Relaxed structures from a DFT study of randomly placed Al atoms on Ni sites in Ni2Al3 (P-3m1); 3.0 per 100 lattice sites, or 8% of the Ni sites

They can include metastable forms, forms that only their symmetry keeps from distorting, and reference structures, such as a clean host or a free molecule. Many lattices were held, and may come from another functional. Learned potentials proposed many of the starting structures, and made any amorphous part.

A periodic cell (126 Al and 74 Ni atoms), relaxed in PBEsol with the lattice free:
200
Lattice="-6.0508 10.4882 4.8666 12.0914 6.9869 -0.0013 -2.0239 3.5111 -14.6409" pbc="T T T"
Al -2.02 3.672 -14.544
Ni 8.133 9.292 -13.984
Ni 2.008 5.83 -13.895
Al 0.022 4.681 -12.916
Al -2.102 8.089 -12.875
Al 2.137 8.079 -12.869
Al 5.985 8.144 -12.914
Al 3.876 11.569 -12.89
Al 8.159 11.597 -12.871
Al -3.961 9.385 -11.596
Al -1.967 5.798 -11.453
Al 7.996 9.289 -11.457
Al 2.021 12.851 -11.465
Al 2.02 5.796 -11.443
Al 0.035 9.328 -11.398
Al 4.046 9.306 -11.447
Al 6.023 12.758 -11.408
Ni 0 4.665 -10.467
Ni 6.035 8.145 -10.469
Ni 2.006 8.155 -10.463
Ni -3.976 11.629 -10.457
Ni 4.031 11.601 -10.486
Ni 8.045 11.596 -10.488
Ni 0.05 11.69 -10.492
Ni -2.028 15.16 -10.482
Al 3.944 18.738 -10.464
Ni -2.085 8.213 -10.412
Ni 2.093 15.198 -10.413
Ni 6.025 15.217 -10.375
Al -5.977 10.566 -10.041
Al -1.891 10.569 -9.865
Al 8.056 13.857 -9.914
Al 0 6.992 -9.765
Al 4.027 13.844 -9.843
Al -0.01 13.993 -9.795
Al 4.017 6.992 -9.742
Al 2.018 10.488 -9.735
Al 6.037 10.461 -9.709
Al 10.071 10.479 -9.749
Al -4.035 13.992 -9.737
Al 1.811 17.475 -9.713
Al -3.994 9.3 -9.065
Ni -6.131 12.789 -9.113
Al 4.046 16.29 -9.07
Ni -2.021 5.832 -9.048
Ni 2.007 5.832 -9.033
Ni 0 9.326 -9.017
Ni 4.022 9.319 -9.04
Ni 8.057 9.317 -9.043
Ni -2.026 12.832 -9.05
Ni 2.004 12.82 -9.045
Ni 6.046 12.798 -9.023
Ni -0.063 16.289 -9.037
Al -0.015 4.671 -8.041
Al -1.864 8.073 -7.977
Al 2.009 8.17 -8.036
Al 6.029 8.159 -8.037
Al 4.012 11.639 -8.036
Al 8.065 11.646 -8.046
Al -0.004 11.672 -8.043
Al -4.039 11.792 -8.008
Al 1.855 15.048 -7.984
Al -2.033 15.145 -8.039
Al 6.062 14.952 -7.927
Al 4.029 18.761 -7.893
Al -0.043 2.348 -6.599
Al -2.05 5.806 -6.585
Al 1.99 5.868 -6.612
Al 6.055 5.866 -6.595
Al 4.025 9.326 -6.59
Al 8.044 9.323 -6.607
Al 0.025 9.364 -6.571
Al 6.038 12.714 -6.561
Al -1.992 12.837 -6.599
Al 2.019 12.778 -6.579
Al -6.034 12.859 -6.575
Al -0.042 16.331 -6.58
Al -4.018 9.344 -6.5
Al 4.007 16.304 -6.493
Ni -0.059 4.697 -5.604
Ni -2.025 8.17 -5.583
Ni 2.013 8.166 -5.591
Ni 6.037 8.157 -5.589
Ni 10.074 8.164 -5.594
Ni 4.021 11.642 -5.587
Ni 8.049 11.646 -5.591
Ni -4.04 11.665 -5.603
Ni -0.002 11.661 -5.591
Ni 6.041 15.15 -5.581
Ni -2.025 15.152 -5.588
Ni 2.006 15.152 -5.591
Ni 4.019 18.638 -5.562
Ni 4.026 4.591 -5.536
Al 1.896 3.574 -5.032
Al -0.014 7.012 -4.88
Al 4.023 6.995 -4.919
Al 8.057 7.005 -4.863
Al -6.057 10.502 -4.859
Al -2.015 10.503 -4.86
Al 2.013 10.49 -4.868
Al 6.034 10.476 -4.856
Al 10.056 10.492 -4.883
Al -4.036 13.99 -4.862
Al -0.006 13.992 -4.88
Al 4.022 13.973 -4.87
Al 8.051 13.981 -4.873
Al 1.994 17.477 -4.855
Ni -0.013 2.346 -4.157
Ni -2.03 5.833 -4.164
Ni 2.009 5.838 -4.208
Ni 6.036 5.833 -4.159
Ni -0.003 9.335 -4.156
Ni 4.022 9.32 -4.157
Ni 8.054 9.328 -4.208
Ni -6.057 12.825 -4.164
Ni -2.025 12.825 -4.212
Ni 2.005 12.823 -4.167
Ni 6.04 12.82 -4.164
Ni -0.016 16.317 -4.164
Ni -4.044 9.337 -4.141
Ni 4.019 16.314 -4.141
Al -0.038 4.663 -3.175
Al 6.007 8.145 -3.164
Al -2.026 8.176 -3.173
Al 2.014 8.175 -3.177
Al 10.099 8.189 -3.189
Al -4.068 11.654 -3.167
Al 0.013 11.661 -3.171
Al 4.025 11.665 -3.175
Al 8.041 11.668 -3.171
Al -2.024 15.181 -3.165
Al 2.004 15.153 -3.167
Al 6.025 15.156 -3.175
Al 4.009 18.644 -3.159
Al 4.043 4.812 -3.118
Al 1.973 5.848 -1.857
Al 8.061 9.317 -1.869
Al -2.028 12.829 -1.871
Al -2.051 5.852 -1.75
Al -0.011 2.345 -1.712
Al 6.097 5.823 -1.72
Al -4.066 9.32 -1.735
Al 0.008 9.339 -1.738
Al 4 9.36 -1.736
Al 2.028 12.835 -1.738
Al 6.03 12.854 -1.741
Al 4.024 16.328 -1.725
Ni -2.072 8.137 -0.757
Ni 6.038 15.156 -0.754
Ni 0.105 4.723 -0.671
Ni 3.968 4.705 -0.661
Ni 2.021 8.095 -0.668
Ni 6.157 8.229 -0.665
Ni 10.001 8.207 -0.654
Ni 8.057 11.58 -0.666
Ni -3.98 11.707 -0.67
Ni -0.076 11.699 -0.671
Ni 3.974 11.687 -0.741
Ni 2.049 15.187 -0.733
Al -1.904 3.58 -0.174
Al 4.152 7.066 -0.203
Al -2.027 10.384 -0.161
Al 5.926 10.568 -0.151
Al 0.099 14.054 -0.174
Al 2.032 3.381 -0.127
Al -0.097 7.063 -0.149
Al -6.053 10.51 -0.073
Al 1.995 10.492 -0.074
Al 8.064 6.872 -0.03
Al 4.022 13.994 -0.013
Al 8.046 13.978 -0.04
Al -2.024 12.839 0.65
Ni 0.008 2.389 0.739
Ni -2.011 5.837 0.681
Al 2.041 5.848 0.665
Ni 6.039 5.811 0.715
Ni -4.037 9.332 0.699
Ni -0.001 9.332 0.699
Ni 4.026 9.328 0.707
Al 8.06 9.348 0.659
Ni 2.006 12.813 0.702
Ni 6.043 12.828 0.677
Ni 4.023 16.33 0.7
Al 6.042 15.187 1.601
Al -1.991 8.172 1.668
Al -4.18 11.623 1.724
Al 0.126 11.581 1.741
Al 3.954 11.62 1.685
Al 1.984 15.113 1.678
Al 2.013 8.326 1.75
Al 8.092 11.786 1.759
Al 5.973 12.724 3.011
Al -3.881 9.401 3.097
Al 3.871 16.416 3.081
Al -0.025 9.337 3.169
Al -1.989 12.794 3.226
Al 2.016 12.822 3.163
Ni -4.023 11.609 4.138
Ni 1.968 15.125 4.129
Al -0.02 13.972 4.856

A periodic cell (126 Al and 74 Ni atoms), relaxed in PBEsol with the lattice free:
200
Lattice="4.0399 -6.987 9.7521 -12.1039 -6.9843 -0.0046 6.0538 -10.4862 -9.7536" pbc="T T T"
Al -6.047 -17.47 -9.749
Ni 4.04 -11.656 -9.051
Ni -2.019 -15.154 -9.047
Al -2.049 -12.846 -8.055
Al 2.01 -12.816 -8.142
Al 4.081 -9.3 -8.057
Al -4.027 -16.318 -8.041
Al 4.187 -11.572 -6.66
Al -4.069 -18.624 -6.585
Al 2.019 -15.309 -6.645
Al -6.035 -15.164 -6.586
Al -2.021 -15.154 -6.605
Al -0.148 -11.587 -6.64
Al 2.026 -8.33 -6.618
Ni -4.037 -16.319 -5.587
Ni 0.007 -16.312 -5.595
Ni -6.034 -12.817 -5.59
Ni -2.02 -12.819 -5.596
Al 2.026 -12.802 -5.604
Ni 6.055 -12.816 -5.591
Ni -0.004 -9.327 -5.592
Ni 4.044 -9.329 -5.582
Al -2.016 -17.493 -4.912
Al -4.033 -13.988 -4.902
Al 2.024 -17.47 -4.838
Al -7.949 -14.025 -4.772
Al -0.109 -14.046 -4.769
Al -6.053 -10.482 -4.819
Al -2.03 -10.497 -4.849
Al 6.055 -10.503 -4.831
Al 4.144 -14.05 -4.734
Al 2.01 -10.346 -4.703
Al -0.118 -7.038 -4.735
Ni -8.145 -11.673 -4.26
Ni 3.956 -11.692 -4.266
Ni -4.024 -18.651 -4.163
Ni 0.007 -18.641 -4.168
Ni -2.058 -15.179 -4.195
Ni 2.014 -15.071 -4.213
Ni 0.06 -11.684 -4.211
Ni -4.041 -11.648 -4.158
Ni -2.072 -8.172 -4.153
Ni 2.016 -8.021 -4.193
Ni -6.006 -15.171 -4.14
Ni 6.11 -15.173 -4.149
Al -1.993 -19.816 -3.174
Al -0.033 -16.378 -3.18
Al 4.092 -16.365 -3.174
Al -4.025 -16.346 -3.16
Al 6.147 -12.875 -3.175
Al -5.994 -12.815 -3.162
Al -2.08 -12.82 -3.182
Al -4.05 -9.298 -3.165
Al -0.057 -9.297 -3.169
Al 4.05 -9.273 -3.159
Al 1.985 -12.839 -3.121
Al -8.055 -9.228 -3.146
Al -2.074 -5.822 -3.139
Al 1.984 -5.812 -2.996
Al -8.04 -11.598 -1.883
Al 4.165 -11.622 -1.911
Al 2.017 -15.326 -1.78
Al -1.993 -15.139 -1.849
Al -0.15 -11.58 -1.769
Al -1.996 -22.16 -1.722
Al -3.991 -18.679 -1.739
Al 0.043 -18.686 -1.728
Al 4.032 -18.672 -1.727
Al 6.09 -15.198 -1.724
Al -6.023 -15.138 -1.741
Al -3.999 -11.585 -1.726
Al 1.974 -8.182 -1.725
Al -6.024 -8.106 -1.708
Al -2.037 -8.13 -1.714
Al -0.072 -4.63 -1.716
Ni -1.999 -19.866 -0.737
Ni 2.028 -19.811 -0.72
Ni 4.033 -16.372 -0.742
Ni -0.043 -16.294 -0.681
Ni 8.079 -16.321 -0.714
Ni -3.911 -16.238 -0.669
Ni -2.025 -12.864 -0.68
Ni 6.006 -12.779 -0.702
Ni -6.163 -12.742 -0.688
Ni 4.05 -9.463 -0.686
Ni -8.069 -9.383 -0.67
Ni -3.989 -9.283 -0.723
Ni -0.038 -9.298 -0.741
Ni -6.053 -5.819 -0.712
Ni -2.025 -5.81 -0.715
Ni -0.054 -2.302 -0.731
Al 2.059 -12.788 -0.631
Ni 2.083 -5.781 -0.621
Al -1.988 -17.616 -0.156
Al -5.89 -17.398 -0.19
Al -4.152 -13.879 -0.187
Al 4.031 -7.122 -0.205
Al 1.909 -3.426 -0.164
Al -4.003 -20.984 -0.075
Al -5.945 -10.402 -0.122
Al 0.02 -20.982 -0.016
Al 2.018 -17.489 0.004
Al 6.062 -17.49 -0.009
Al 4.158 -14.155 -0.026
Al -0.029 -13.999 -0.04
Al -2.009 -10.473 0.02
Al -8.068 -6.99 -0.039
Al -4.033 -6.971 0.022
Al -0.008 -6.968 -0.045
Al -6.063 -3.501 -0.006
Al -2.03 -3.493 0.003
Al 1.928 -10.304 0.078
Ni -1.994 -22.137 0.705
Ni -4.009 -18.645 0.697
Ni 0.016 -18.643 0.704
Ni 4.03 -18.642 0.702
Al -2.103 -15.183 0.688
Ni 6.118 -15.18 0.721
Ni -6.055 -15.129 0.7
Ni 2.031 -15.059 0.66
Ni 0.075 -11.684 0.665
Al -8.082 -11.648 0.651
Ni -4.023 -11.634 0.707
Al 4.121 -11.629 0.681
Ni -10.082 -8.151 0.706
Ni -6.053 -8.144 0.711
Ni -2.014 -8.145 0.706
Ni 2.017 -8.081 0.729
Ni -4.039 -4.655 0.708
Ni -0.005 -4.65 0.713
Al -1.969 -19.85 1.691
Al 4.03 -16.323 1.688
Al -5.919 -12.871 1.748
Al 6.266 -12.923 1.68
Al -4.03 -9.303 1.709
Al -0.038 -9.26 1.716
Al -6.091 -5.833 1.701
Al -1.981 -5.832 1.703
Al 0.031 -2.353 1.694
Al -4.212 -16.367 1.759
Al 0.113 -16.383 1.75
Al -2.017 -12.678 1.755
Al -8.068 -9.158 1.757
Al 4.05 -9.11 1.757
Al 1.875 -5.872 1.784
Al 1.891 -12.895 1.887
Al -3.836 -18.581 3.119
Al -0.001 -18.66 3.171
Al 2.048 -15.191 3.189
Al -6.047 -15.113 3.209
Al -8.059 -11.641 3.232
Al -4.035 -11.6 3.178
Al -0.008 -11.577 3.184
Al 3.887 -11.522 3.222
Al 1.993 -8.174 3.188
Al -6.009 -8.141 3.168
Al -2.037 -8.139 3.162
Al -0.033 -4.632 3.18
Al -2.019 -15.147 3.252
Ni -4.03 -16.302 4.169
Ni 0 -16.309 4.16
Ni -6.045 -12.795 4.161
Ni -2.011 -12.8 4.157
Ni 2.015 -12.796 4.212
Al 6.053 -12.789 4.22
Ni -8.062 -9.319 4.157
Ni -4.029 -9.304 4.162
Ni -0.003 -9.31 4.159
Ni 4.029 -9.296 4.177
Ni -2.024 -5.821 4.166
Ni 2.017 -5.815 4.172
Al -8.073 -13.956 4.881
Al -0.006 -13.965 4.864
Al -4.026 -13.948 4.871
Al -10.069 -10.48 4.855
Al -6.04 -10.469 4.881
Al -2.016 -10.472 4.881
Al 0.004 -6.991 4.856
Al 2.005 -10.465 4.96
Al -6.049 -17.321 5.053
Ni -6.046 -15.064 5.612
Ni -2.02 -15.13 5.621
Ni 4.098 -11.668 5.581
Ni -8.055 -11.639 5.605
Ni -4.026 -11.636 5.585
Ni -0.003 -11.642 5.592
Ni -2.015 -8.155 5.577
Ni 2.019 -8.144 5.589
Al -6.036 -12.773 6.593
Al -2.015 -12.793 6.587
Al -4.02 -9.328 6.582
Al -0.01 -9.306 6.58
Al 4.012 -9.267 6.605
Al 2.049 -5.834 6.594
Al -6.066 -15.092 8.035
Al -4.021 -11.644 8.033
Al -0.014 -11.635 8.037
Al 1.992 -8.143 8.03
Ni -6.038 -12.813 9.042
Ni -0.005 -9.322 9.005

A periodic cell (126 Al and 74 Ni atoms), relaxed in PBEsol with the lattice free:
200
Lattice="4.0337 -6.987 9.7593 10.0783 -3.49 -9.7543 10.0865 10.4835 4.881" pbc="T T T"
Al 12.067 -2.327 -8.056
Al 10.174 -1.097 -6.564
Ni 8.061 -2.328 -5.562
Ni 12.107 -2.32 -5.58
Al 14.1 1.153 -5.54
Al 10.085 -3.489 -4.901
Al 14.12 -3.477 -4.825
Al 11.989 -0.051 -4.677
Ni 10.025 -1.19 -4.179
Ni 14.111 -1.089 -4.204
Ni 12.154 2.303 -4.204
Ni 16.066 2.286 -4.206
Al 18.128 5.857 -4.198
Ni 12.095 -4.646 -4.148
Ni 6.038 -1.161 -4.117
Al 14.132 -5.808 -3.174
Al 12.1 -2.362 -3.153
Al 16.146 -2.364 -3.157
Al 18.16 1.132 -3.158
Al 10.004 1.189 -3.157
Al 10.079 -5.64 -3.094
Al 8.038 -2.321 -3.137
Al 16.048 4.575 -3.119
Al 14.151 1.151 -3.025
Al 10.089 -1.16 -1.846
Al 12.075 2.225 -1.769
Al 7.991 -4.625 -1.697
Al 12.176 -4.647 -1.708
Al 6.011 -1.161 -1.701
Al 14.135 -1.205 -1.718
Al 16.159 2.304 -1.696
Al 8.028 2.363 -1.71
Al 14.236 5.926 -1.743
Al 18.136 5.852 -1.616
Ni 10.085 -5.956 -0.651
Ni 14.163 -5.794 -0.725
Ni 4.021 -2.325 -0.71
Ni 12.036 -2.294 -0.663
Ni 16.135 -2.329 -0.723
Ni 10.086 1.085 -0.663
Ni 6.002 1.194 -0.718
Ni 14.162 1.187 -0.682
Ni 18.223 1.2 -0.657
Al 12.105 4.671 -0.662
Ni 16.096 4.692 -0.717
Ni 8.131 -2.297 -0.647
Ni 20.163 4.592 -0.648
Al 10.085 -3.637 -0.187
Al 7.957 0.052 -0.15
Al 12.207 -6.941 -0.123
Al 12.207 0.059 -0.097
Al 18.049 3.561 -0.1
Al 6.035 -3.475 0.001
Al 14.12 -3.485 -0.009
Al 4.029 0.002 0.026
Al 16.143 -0.011 -0.029
Al 9.978 3.43 0.079
Al 16.12 7 0.074
Al 14.223 3.434 0.165
Al 20.185 2.33 0.619
Ni 14.125 -8.138 0.717
Ni 8.06 -4.651 0.722
Ni 12.098 -4.659 0.717
Ni 16.128 -4.651 0.711
Ni 2.008 -1.158 0.718
Ni 6.043 -1.164 0.716
Al 10.077 -1.188 0.668
Ni 14.112 -1.162 0.714
Ni 18.145 -1.166 0.718
Ni 4.034 2.333 0.716
Ni 8.034 2.298 0.728
Ni 16.181 2.304 0.74
Ni 12.096 2.408 0.661
Ni 10.158 5.786 0.664
Ni 14.044 5.794 0.664
Ni 18.145 5.838 0.765
Al 18.14 -5.82 1.644
Al 14.09 -5.823 1.704
Al 4.028 -2.331 1.717
Al 16.096 -2.314 1.684
Al 20.123 -2.316 1.701
Al 14.128 1.124 1.73
Al 6.067 1.15 1.708
Al 8.071 4.621 1.709
Al 16.14 4.669 1.725
Al 14.121 8.172 1.73
Al 12.269 -9.206 1.841
Al 10.083 -5.665 1.77
Al 7.931 -2.402 1.771
Al 12.227 -2.412 1.763
Al 18.027 1.072 1.78
Al 10.089 1.279 1.769
Al 12.096 4.65 1.86
Al 15.997 -4.584 3.12
Al 4.035 2.172 3.121
Al 20.154 2.37 3.107
Al 6.162 5.861 3.113
Al 8.037 -4.681 3.19
Al 12.126 -4.68 3.196
Al 18.064 -1.259 3.151
Al 10.093 -1.174 3.249
Al 14.123 -1.157 3.179
Al 2.072 -1.1 3.175
Al 6.035 -1.133 3.173
Al 8.045 2.309 3.181
Al 12.133 2.314 3.181
Al 16.076 2.363 3.169
Al 10.07 5.824 3.151
Al 14.112 5.849 3.165
Al 12.135 9.33 3.172
Al 10.061 -8.149 3.279
Ni 16.119 -2.331 4.142
Ni 6.037 -5.814 4.175
Ni 10.081 -5.824 4.178
Ni 14.12 -5.812 4.179
Ni 20.223 -2.355 4.204
Ni 4.084 -2.29 4.158
Ni 8.072 -2.326 4.169
Ni 12.103 -2.33 4.173
Ni 6.053 1.159 4.175
Ni 10.097 1.154 4.169
Ni 14.109 1.172 4.165
Ni 18.162 1.239 4.212
Ni 8.074 4.604 4.15
Ni 12.096 4.67 4.207
Ni 16.076 4.705 4.156
Ni 10.01 8.193 4.224
Ni 22.111 1.127 4.286
Al 20.055 -0.063 4.462
Al 2.134 -3.415 4.724
Al 16.121 0.02 4.831
Al 18.03 3.572 4.779
Al 8.073 6.854 4.828
Al 8.059 -6.97 4.906
Al 12.089 -6.983 4.887
Al 6.059 -3.486 4.887
Al 10.082 -3.501 4.882
Al 14.108 -3.488 4.903
Al 8.075 -0.008 4.889
Al 12.11 0.001 4.908
Al 10.102 3.485 4.877
Al 14.102 3.51 4.884
Al 12.095 6.999 4.86
Al 18.137 -3.376 4.997
Al 6.155 3.418 5.017
Ni 12.092 -4.654 5.607
Ni 4.033 -4.649 5.603
Ni 8.068 -4.647 5.591
Ni 6.06 -1.16 5.59
Ni 10.09 -1.17 5.617
Ni 14.116 -1.157 5.597
Ni 18.155 -1.098 5.598
Ni 8.122 2.298 5.61
Ni 12.106 2.333 5.603
Al 20.161 2.293 5.604
Ni 16.113 2.352 5.594
Ni 10.093 5.822 5.559
Ni 14.11 5.836 5.603
Al 16.111 -2.281 6.52
Al 6.06 -5.806 6.598
Al 10.072 -5.819 6.605
Al 8.075 -2.327 6.591
Al 12.077 -2.342 6.589
Al 10.103 1.149 6.603
Al 14.14 1.197 6.583
Al 17.974 1.157 6.642
Al 12.137 4.646 6.614
Al 16.124 4.675 6.594
Al 10.223 8.124 6.653
Al 10.086 5.791 7.894
Al 4.118 -4.598 8.038
Al 8.068 -4.638 8.035
Al 6.072 -1.172 8.035
Al 10.093 -1.179 8.048
Al 13.973 -1.072 8.004
Al 8.061 2.288 8.038
Al 12.124 2.294 8.035
Al 14.151 5.832 8.048
Al 16.095 2.381 8.069
Ni 6.095 -5.789 9.038
Ni 8.075 -2.326 9.024
Ni 10.093 1.098 9.038
Ni 12.098 -2.33 9.051
Ni 14.109 1.177 9.051
Ni 18.144 1.187 9.064
Ni 12.039 4.701 9.109
Al 4.129 -6.917 9.59
Al 10.09 3.356 9.608
Al 8.061 -0.006 9.749
Al 14.108 3.512 9.741
Al 6.066 -3.483 9.773
Al 10.079 -3.489 9.763
Al 12.111 -0.008 9.82
Al 16.133 0.139 9.883
Ni 12.11 2.333 10.448
Ni 10.085 -1.167 10.478
Ni 16.129 2.392 10.499
Al 14.151 1.18 11.478
Al 12.252 4.598 11.546
Al 12.115 2.226 12.791
